Relaxed structures: Mg3Ca on amorphous Al2O3

The learned potential PET-MAD made the oxide and the electrode by melting and quenching. DFT then relaxed the atoms toward forces of 0.1 eV/Å.

A periodic stack of oxide and electrode (Al58Ca11Mg32O87), relaxed in r2SCAN:
188
Lattice="10.5 0 0 0 10.5 0 0 0 27.7382" pbc="T T T"
O 9.2 4.845 0.334
Al 3.011 6.229 0.311
O 6.405 3.93 0.36
Al 0.476 0.814 0.503
Al 5.92 2.231 0.607
O 2.98 4.523 0.648
O 6.648 6.426 0.568
O 4.154 1.782 0.72
Al 3.69 0.024 0.84
O 1.857 10.178 0.89
O 1.189 6.469 1.025
Al 2.83 2.92 1.053
Al 1.277 8.295 1.095
Al 5.806 7.954 1.22
Al 7.642 5.11 1.281
O 9.902 8.596 1.336
Al 10.31 5.597 1.52
O 4.199 7.018 1.609
O 5.109 9.762 1.624
O 10.29 1.498 1.981
O 6.392 1.753 2.236
O 8.866 6.415 2.281
O 6.735 8.024 2.715
Al 8.589 8.314 2.726
O 8.191 10.103 2.659
Al 6.42 10.493 2.737
O 2.4 2.669 2.777
O 0.35 4.479 2.756
O 2.009 8.192 2.777
Al 0.627 2.752 2.944
O 7.55 4.42 2.891
Al 3.363 6.968 3.201
Al 9.353 0.779 3.446
Al 6.766 2.992 3.59
O 2.783 5.378 3.743
Al 8.226 5.85 3.931
O 5.012 3.329 4.089
O 8.013 1.774 4.175
Al 3.185 3.568 4.206
Al 1.123 8.74 4.184
O 5.883 9.939 4.315
O 0.015 1.959 4.353
Al 0.97 5.333 4.352
O 8.611 7.683 4.429
Al 6.106 8.014 4.445
O 10.276 9.897 4.357
O 4.271 7.705 4.606
O 6.544 6.222 4.683
O 9.658 5.268 4.863
O 1.09 7.108 4.991
O 1.576 3.853 5.229
O 2.269 9.598 5.199
O 7.111 3.679 5.492
O 3.522 2.145 5.649
Al 0.538 2.568 5.908
Al 5.209 2.848 5.86
Al 8.042 2.138 5.951
Al 3.444 8.494 5.995
Al 2.837 0.591 6.097
Al 5.963 10.237 6.081
Al 6.477 5.228 6.152
Al 8.346 7.798 6.21
O 6.75 8.586 6.166
Al 10.252 10.266 6.189
O 6.287 1.469 6.273
O 1.115 0.974 6.548
O 8.788 0.612 6.608
O 9.51 3.182 6.585
Al 9.389 4.957 6.597
O 4.247 9.992 6.586
O 9.981 8.527 6.724
O 5.028 4.403 6.774
O 7.986 6.075 6.821
Al 0.854 7.309 6.788
O 2.474 7.8 7.298
O 0.221 5.799 7.373
Mg 8.247 0.599 8.596
Ca 3.997 4.066 8.741
Mg 0.581 5.288 9.265
Mg 5.382 0.729 9.646
Ca 2.896 8.133 9.609
Mg 7.424 3.662 9.752
Mg 10.32 2.563 10.025
Mg 7.323 8.757 10.417
Mg 10.36 10.113 10.502
Mg 2.586 1.176 10.862
Mg 5.485 6.002 11.253
Mg 10.092 7.234 11.339
Mg 7.859 1.31 11.608
Mg 5.215 2.759 11.95
Ca 2.025 4.498 12.111
Mg 8.936 4.35 12.53
Mg 0.066 1.704 12.863
Mg 1.521 9.482 13.004
Ca 5.287 9.761 13.044
Mg 9.007 9.617 13.246
Mg 7.445 7.054 13.351
Mg 3.19 7.136 13.664
Mg 3.028 1.811 13.992
Mg 0.057 6.515 14.094
Mg 5.253 4.796 14.211
Mg 0.213 3.63 15.119
Ca 7.335 1.961 15.212
Mg 2.994 9.566 15.641
Mg 0.317 0.605 15.816
Mg 8.084 5.414 15.832
Mg 7.887 8.805 15.881
Mg 2.63 5.217 15.994
Mg 5.09 7.269 16.004
Mg 3.151 1.963 17.022
Ca 0.416 7.719 17.137
Mg 5.315 4.454 17.32
Mg 5.375 10.019 17.496
Ca 0.727 3.809 18.688
Mg 7.953 3.821 18.676
Ca 7.388 7.051 18.653
Ca 8.472 0.293 18.822
Ca 3.313 6.47 19.365
Ca 5.222 2.129 19.711
O 1.594 5.205 20.52
O 3.731 8.477 20.584
O 0.744 2.572 20.701
O 6.837 7.628 20.724
O 9.126 0.082 20.922
Al 6.501 4.985 20.869
O 0.929 9.947 21.113
Al 0.09 1.048 21.223
Al 5.217 7.926 21.342
O 4.859 6.008 21.362
O 5.595 3.475 21.533
Al 0.697 6.411 21.504
O 9.731 7.403 21.505
Al 2.404 9.139 21.543
Al 1.373 3.853 21.698
Al 7.99 7.227 21.993
Al 9.767 9.214 21.957
O 1.94 7.505 22.231
Al 4.284 4.679 22.436
O 2.889 3.487 22.499
O 5.456 9.126 22.614
O 7.111 0.995 22.653
O 7.326 5.744 22.685
O 0.488 5.047 22.778
O 8.165 8.747 22.875
O 10.316 1.391 23.012
Al 6.051 2.424 23.036
O 2.71 10.195 22.978
Al 8.599 1.624 23.525
Al 7.013 9.906 23.53
O 4.644 1.317 23.602
O 0.089 9.358 23.554
O 7.64 3.146 23.707
O 5.023 3.771 23.827
O 3.618 5.799 23.805
Al 4.368 9.955 23.763
Al 1.203 0.265 23.948
Al 2.607 7.211 23.858
Al 3.45 2.56 24.002
Al 7.504 4.846 24.207
Al 0.237 5.424 24.48
O 1.918 1.777 24.655
O 1.045 6.98 24.733
O 3.527 8.481 24.673
O 8.288 0.423 24.803
O 5.866 9.844 24.914
O 9.043 5.261 25.015
Al 0.14 8.532 25.11
Al 4.421 4.928 25.156
O 6.281 5.145 25.482
O 3.373 3.517 25.577
O 1.361 9.796 25.602
O 0.703 4.314 25.809
Al 1.782 2.93 26.034
O 9.039 2.665 26.25
Al 2.854 9.048 26.201
O 9.46 8.138 26.253
Al 8.346 1.148 26.403
Al 9.509 4.252 26.449
Al 5.941 10.03 26.638
O 4.249 5.929 26.681
O 4.156 10.016 26.925
O 6.652 1.138 27.104
Al 5.851 5.382 27.173
O 9.478 0.204 27.421
O 2.451 7.909 27.435
Al 8.868 8.995 27.601
O 1.507 2.215 27.655
O 6.999 8.962 27.653

A periodic stack of oxide and electrode (Al58Ca11Mg32O87), relaxed in r2SCAN:
188
Lattice="10.5 0 0 0 10.5 0 0 0 27.382" pbc="T T T"
O 10.476 7.116 0.047
O 4.879 2.088 0.058
O 6.102 9.995 0.148
O 4.261 5.031 0.193
O 7.057 3.818 0.267
Al 6.052 8.308 0.368
O 0.678 1.317 0.539
Al 0.967 3.072 0.509
Al 5.4 3.734 0.638
O 7.743 7.743 0.731
Al 5.956 0.934 1.02
Al 2.687 4.993 1.034
O 0.664 9.307 1.145
Al 8.232 3.126 1.301
O 9.977 3.634 1.3
O 4.707 7.827 1.323
O 7.672 1.403 1.551
O 2.479 3.299 1.571
Al 0.544 7.597 1.788
O 1.872 6.303 1.885
Al 0.936 0.32 2.033
O 9.551 6.568 2.423
O 4.96 1.015 2.499
O 5.179 3.656 2.452
Al 7.921 7.304 2.506
O 2.524 0.683 2.658
Al 3.598 2.379 2.662
Al 9.799 4.816 2.685
Al 8.359 0.306 2.803
O 8.14 4.129 2.817
O 6.408 6.335 2.836
Al 4.824 7.224 2.906
O 7.818 9.065 3.031
O 10.1 0.512 3.15
Al 3.945 10.348 3.347
Al 6.498 4.582 3.36
O 1.056 7.861 3.64
O 0.765 4.708 3.704
O 3.791 6.012 3.689
Al 1.913 6.233 3.733
O 4.481 8.729 3.888
O 7.976 1.003 4.35
O 2.97 2.92 4.312
O 7.953 7.068 4.819
Al 7.84 8.774 4.823
Al 1.314 3.442 4.867
O 3.92 0.556 4.956
Al 9.742 0.754 5.106
O 6.773 4.518 5.092
Al 0.509 8.627 5.152
O 9.409 9.395 5.215
O 10.427 2.403 5.28
Al 3.918 5.779 5.509
O 2.17 6.098 5.509
Al 4.112 2.345 5.648
O 6.493 9.614 5.641
O 1.136 10.253 5.631
Al 4.872 8.836 5.683
Al 7.088 0.847 5.855
Al 7.943 5.687 5.903
O 5.86 2.109 6.061
O 4.797 7.136 6.145
Al 2.703 0.184 6.244
O 9.615 5.149 6.236
O 4.352 4.193 6.257
O 1.294 4.022 6.567
O 0.354 7.648 6.576
O 8.649 0.764 6.741
Al 6.136 3.895 6.808
Al 0.81 5.93 6.769
Al 10.039 3.451 6.876
O 3.12 1.728 7.019
O 3.778 9.465 6.964
O 7.02 5.39 7.378
Ca 9.74 9.242 7.769
Ca 2.836 3.727 8.209
Ca 4.118 7.597 8.328
Mg 8.437 1.694 8.495
Ca 4.527 0.642 8.572
Mg 7.251 5.952 9.226
Mg 6.949 9.115 9.675
Mg 1.407 6.45 9.795
Mg 6.117 3.099 10.055
Mg 1.123 0.252 10.41
Ca 10.137 3.588 10.406
Mg 9.327 7.564 11.159
Mg 3.224 2.544 11.34
Mg 4.346 5.457 11.419
Mg 3.21 8.451 11.496
Mg 5.185 0.217 11.714
Ca 8.495 0.518 11.958
Mg 7.665 4.893 12.205
Ca 6.353 7.961 12.758
Mg 0.847 1.878 13.208
Mg 5.845 2.568 13.246
Mg 0.746 9.008 13.226
Ca 0.533 5.504 13.493
Mg 3.229 3.707 14.139
Mg 3.496 7.035 14.124
Mg 8.68 3.032 14.261
Ca 3.544 0.038 14.589
Mg 5.946 5.201 14.754
Mg 8.884 7.928 14.838
Mg 6.955 0.168 15.012
Mg 10.085 0.205 15.551
Mg 0.776 3.046 16.028
Mg 1.199 7.948 16.043
Mg 5.231 2.631 16.438
Mg 6.243 7.855 16.434
Mg 3.092 5.305 16.6
Mg 8.579 5.415 16.803
Mg 8.307 2.313 17.262
Mg 1.966 0.229 17.585
Mg 3.627 7.964 17.994
Mg 5.491 10.434 18.048
Ca 9.871 8.121 18.832
Ca 0.185 4.215 19.206
O 3.85 7.597 19.988
O 5.593 10.21 20.122
O 1.17 7.688 20.351
O 9.188 2.983 20.473
O 2.035 4.933 20.453
Al 2.55 6.596 20.639
Al 4.419 9.058 20.795
O 6.304 2.571 20.936
O 1.146 2.248 20.992
Al 9.125 6.394 21.039
O 8.797 8.165 21.017
O 2.865 10.034 21.009
Al 7.747 3.658 21.07
O 0.061 10.389 21.139
Al 6.507 0.785 21.159
O 7.567 5.452 21.16
Al 1.33 9.158 21.217
O 8.229 0.626 21.421
Al 9.94 1.667 21.385
O 3.524 2.475 21.434
Al 2.416 1.112 21.607
Al 2.127 3.637 21.561
Al 4.987 3.219 21.944
Al 9.061 9.633 21.867
O 4.945 4.943 21.985
O 4.819 8.521 22.43
O 2.666 6.63 22.493
Al 6.532 5.334 22.583
O 5.769 0.552 22.766
O 9.886 6.25 22.753
O 7.479 3.75 22.938
O 1.066 8.674 22.901
O 10.03 2.252 23.13
O 1.836 0.755 23.248
Al 1.029 6.937 23.158
O 2.013 3.656 23.347
Al 4.215 6.997 23.394
O 9.367 9.848 23.62
O 6.106 6.605 23.672
O 4.926 3.014 23.771
Al 5.155 9.63 23.859
Al 8.657 2.92 24.041
Al 0.656 10.02 24.049
Al 5.922 1.621 24.19
Al 1.161 2.166 24.192
Al 3.445 3.832 24.441
Al 9.539 5.789 24.479
O 6.838 9.208 24.584
O 7.652 1.51 24.697
O 3.973 8.412 24.678
O 3.895 5.543 24.754
O 0.738 6.302 24.8
O 4.823 0.545 25.039
O 9.303 4.183 25.007
Al 6.874 7.477 24.953
Al 8.279 10.284 24.96
O 0.361 0.953 25.27
O 8.53 7.036 25.373
O 2.726 2.538 25.487
O 1.115 9.063 25.509
Al 2.802 8.829 25.962
Al 3.742 1.249 26.257
Al 4.284 6.302 26.323
O 5.792 7.218 26.324
O 9.174 9.681 26.42
Al 1.19 6.307 26.469
O 2.749 7.161 26.666
Al 0.56 10.373 26.742
O 2.808 10.378 26.795
Al 9.03 7.952 26.886
O 1.483 4.672 27.109

A periodic stack of oxide and electrode (Al58Ca11Mg32O87), relaxed in r2SCAN:
188
Lattice="10.5 0 0 0 10.5 0 0 0 27.3636" pbc="T T T"
O 8.033 9.57 0.004
O 4.622 2.742 0.118
Al 3.712 1.222 0.18
O 5.688 7.445 0.336
Al 2.075 5.435 0.351
Al 9.274 5.286 0.471
O 5.085 10.38 0.529
Al 4.45 8.735 0.613
Al 6.242 3.134 0.716
Al 9.869 9.581 0.69
O 8.636 3.589 0.752
O 1.249 9.617 0.793
O 7.16 1.644 0.91
O 0.43 5.003 0.875
Al 6.81 10.442 0.908
O 9.84 0.802 1.029
O 8.217 6.443 1.076
O 2.262 7.066 1.079
Al 1.232 0.849 1.444
Al 6.578 6.35 1.494
O 5.766 4.719 1.584
Al 8.851 2.068 1.803
O 2.573 4.491 1.926
O 3.085 1.269 1.966
O 9.564 8.687 2.157
O 4.004 8.796 2.347
Al 0.847 4.176 2.441
O 0.349 2.469 2.463
Al 4.205 4.684 2.514
O 6.822 9.604 2.554
Al 2.839 7.473 2.696
Al 8.077 8.358 3.053
O 0.989 0.059 3.196
O 4.16 6.32 3.212
O 6.828 7.029 3.155
O 7.976 1.974 3.307
Al 5.21 9.598 3.429
Al 3.677 1.869 3.5
Al 0.204 9.014 3.502
O 4.531 3.469 3.744
O 0.024 4.804 3.788
O 1.504 7.794 3.788
O 5.11 0.816 3.913
Al 0.679 1.578 4.04
Al 5.484 6.858 4.322
Al 6.845 1.405 4.466
O 2.231 2.409 4.454
O 9.184 8.563 4.473
O 5.226 8.508 4.808
O 10.055 1.128 5.174
Al 5.121 3.861 5.43
Al 10.078 4.908 5.448
O 2.339 5.589 5.369
O 5.768 5.537 5.461
Al 1.519 7.11 5.529
O 7.364 0.177 5.633
O 6.458 2.733 5.62
Al 2.231 3.874 5.654
O 8.439 4.63 6.037
O 10.335 6.602 5.979
Al 9.195 7.954 6.143
Al 8.975 0.49 6.301
O 0.58 3.655 6.299
O 3.763 3.503 6.448
O 1.631 8.604 6.377
O 7.577 7.379 6.514
Al 7.135 5.713 6.692
Al 7.66 3.216 6.855
Ca 6.122 9.178 6.85
O 9.58 9.456 7.016
O 8.824 2.011 7.312
O 0.915 0.926 7.635
Al 0.881 9.631 7.562
Al 0.089 2.505 7.652
O 6.708 4.373 7.815
Mg 3.752 3.071 8.359
Mg 4.655 0.285 9.382
Mg 1.648 1.079 9.524
Mg 6.257 4.672 9.751
Mg 0.647 4.024 9.979
Mg 2.47 8.679 10.055
Mg 3.153 5.635 10.181
Mg 5.273 7.779 10.239
Mg 10.148 9.331 10.342
Mg 8.193 7.103 10.512
Mg 7.303 10.078 10.751
Mg 3.699 2.536 11.24
Mg 9.461 1.68 11.389
Mg 0.751 6.783 11.808
Mg 4.671 10.254 12.346
Mg 6.634 2.161 12.427
Ca 1.501 0.156 12.893
Ca 4.95 4.973 12.925
Mg 3.335 7.741 12.928
Mg 1.328 3.642 13.022
Ca 8.691 5.05 13.218
Mg 6.426 7.853 13.184
Mg 9.103 9.095 13.208
Mg 4.065 2.146 14.413
Mg 9.327 1.897 14.48
Mg 0.733 7.54 14.738
Mg 2.573 5.239 15.184
Ca 6.547 10.486 15.224
Mg 3.233 9.648 15.496
Mg 6.703 3.517 15.825
Mg 8.165 7.627 15.866
Mg 1.601 2.08 16.041
Mg 5.23 6.574 15.969
Mg 10.366 9.995 16.215
Ca 10.105 4.788 16.68
Mg 4.323 0.812 17.787
Ca 3.662 4.016 18.032
Ca 2.17 7.668 17.986
Mg 5.672 8.673 18.077
Ca 7.94 0.84 18.511
Ca 7.372 5.591 18.746
O 9.672 5.34 18.926
Ca 1.241 0.955 19.14
Al 0.617 4.059 19.453
O 0.89 7.802 19.937
O 10.441 2.529 20.026
O 4.411 3.848 20.11
Al 10.188 6.514 20.152
O 8.87 0.356 20.582
Al 3.375 2.498 20.783
O 8.806 7.515 20.841
O 0.736 5.205 20.883
O 6.616 5.75 20.966
O 2.362 0.959 21.062
Al 9.295 2 21.205
O 8.15 3.288 21.208
Al 5.034 4.917 21.292
Al 8.993 9.294 21.37
Al 1.382 8.314 21.525
O 3.046 8.862 21.606
O 3.771 6.066 21.728
Al 3.602 0.078 21.9
O 4.578 1.617 21.913
Al 2.138 5.331 21.978
Al 7.282 7.256 21.96
O 2.632 3.581 22.124
Al 7.446 4.523 22.109
O 0.077 9.284 22.26
O 5.854 3.924 22.595
O 1.454 6.914 22.617
Al 3.972 7.644 22.561
O 5.697 7.849 22.569
O 7.723 9.033 22.566
O 9.642 1.794 22.966
O 7.945 5.928 23.083
Al 5.513 2.278 23.254
O 4.416 10.027 23.383
Al 6.167 9.475 23.457
O 6.739 0.974 23.713
Al 2.791 3.422 23.873
O 10.335 4.821 23.987
O 2.485 5.172 24.044
Al 0.018 9.18 24.049
Al 10.325 3.042 24.111
Al 8.456 1.063 24.154
Al 0.958 6.249 24.256
O 10.087 7.435 24.343
O 3.47 7.714 24.259
O 1.472 2.424 24.537
O 4.382 3.032 24.543
Al 8.863 6.096 24.589
O 9.044 9.972 24.731
O 1.386 9.923 24.833
Al 3.898 9.381 25.056
O 5.724 8.91 25.184
O 9.056 2.372 25.268
Al 3.356 6.238 25.307
O 5.132 5.858 25.404
O 7.75 7.281 25.468
Al 1.892 0.952 25.566
O 3.608 0.54 25.778
Al 6.048 7.289 25.867
Al 4.805 4.007 26.045
O 1.632 6.645 25.971
Al 8.65 8.696 25.973
O 8.993 5.086 26.086
Al 8.277 3.497 26.328
O 6.568 3.736 26.401
O 3.284 4.858 26.583
O 3.339 8.561 26.639
O 10.208 8.384 26.751
Al 1.559 8.214 27.071
O 1.855 1.54 27.225
